Relaxed crystal structures

CoNi2Sn2 (Pnma), relaxed in r2SCAN:
{"group": "Pnma", "cell": {"a": 7.113, "b": 5.137, "c": 8.184}, "sites": [["Ni", "8d", 0.2384, 0.0041, 0.1233], ["Co", "4c", 0.9102, 0.25, 0.1232], ["Sn", "4c", 0.562, 0.25, 0.1006], ["Sn", "4c", 0.598, 0.25, 0.6427]]}

Fe2NiSn3 (Cmmm), relaxed in r2SCAN:
{"group": "Cmmm", "cell": {"a": 5.21, "b": 9.409, "c": 4.382}, "sites": [["Fe", "4e", 0.25, 0.25, 0], ["Ni", "2b", 0.5, 0, 0], ["Sn", "2a", 0, 0, 0], ["Sn", "4j", 0, 0.3358, 0.5]]}

FeNi4Sn4 (P63/mmc), relaxed in r2SCAN:
{"group": "P6_3/mmc", "cell": {"a": 8.111, "c": 5.106}, "sites": [["Fe", "2c", "1/3", "2/3", 0.25], ["Ni", "2a", 0, 0, 0], ["Ni", "6g", 0.5, 0, 0], ["Sn", "2d", "1/3", "2/3", 0.75], ["Sn", "6h", 0.1558, 0.3116, 0.25]]}

VNi2Sn2 (P21/c), relaxed in r2SCAN:
{"group": "P2_1/c", "cell": {"a": 5.417, "b": 8.27, "c": 7.213, "beta": 90.17}, "sites": [["V", "4e", 0.0078, 0.1292, 0.2249], ["Ni", "4e", 0.4992, 0.1226, 0.2317], ["Ni", "4e", 0.2297, 0.1321, 0.9076], ["Sn", "4e", 0.262, 0.0903, 0.558], ["Sn", "4e", 0.2834, 0.6395, 0.598]]}

V2NiSn6 (I4/mcm), relaxed in r2SCAN:
{"group": "I4/mcm", "cell": {"a": 6.693, "c": 16.402}, "sites": [["Ni", "4a", 0, 0, 0.25], ["V", "8f", 0, 0, 0.0804], ["Sn", "8h", 0.1559, 0.6559, 0], ["Sn", "16l", 0.1657, 0.6657, 0.332]]}

FeNi2Sn3 (Cmmm), relaxed in r2SCAN:
{"group": "Cmmm", "cell": {"a": 5.241, "b": 9.324, "c": 4.3}, "sites": [["Ni", "4e", 0.25, 0.25, 0], ["Fe", "2b", 0.5, 0, 0], ["Sn", "2a", 0, 0, 0], ["Sn", "4j", 0, 0.334, 0.5]]}

FeNi3Sn4 (P-3m1), relaxed in r2SCAN:
{"group": "P-3m1", "cell": {"a": 4.001, "c": 10.122}, "sites": [["Fe", "1a", 0, 0, 0], ["Ni", "1b", 0, 0, 0.5], ["Ni", "2c", 0, 0, 0.2519], ["Sn", "2d", "1/3", "2/3", 0.1357], ["Sn", "2d", "1/3", "2/3", 0.6231]]}

CoNi3Sn4 (P-3m1), relaxed in r2SCAN:
{"group": "P-3m1", "cell": {"a": 3.932, "c": 10.129}, "sites": [["Co", "1a", 0, 0, 0], ["Ni", "1b", 0, 0, 0.5], ["Ni", "2c", 0, 0, 0.2498], ["Sn", "2d", "1/3", "2/3", 0.1221], ["Sn", "2d", "1/3", "2/3", 0.6257]]}

Fe4Ni5Sn9 (Cmmm), relaxed in r2SCAN:
{"group": "Cmmm", "cell": {"a": 15.701, "b": 9.336, "c": 4.332}, "sites": [["Fe", "8p", 0.0802, 0.2529, 0], ["Ni", "2a", 0, 0, 0], ["Ni", "4g", 0.3312, 0, 0], ["Ni", "4e", 0.25, 0.25, 0], ["Sn", "4g", 0.167, 0, 0], ["Sn", "2b", 0.5, 0, 0], ["Sn", "4j", 0, 0.1615, 0.5], ["Sn", "8q", 0.3321, 0.1642, 0.5]]}
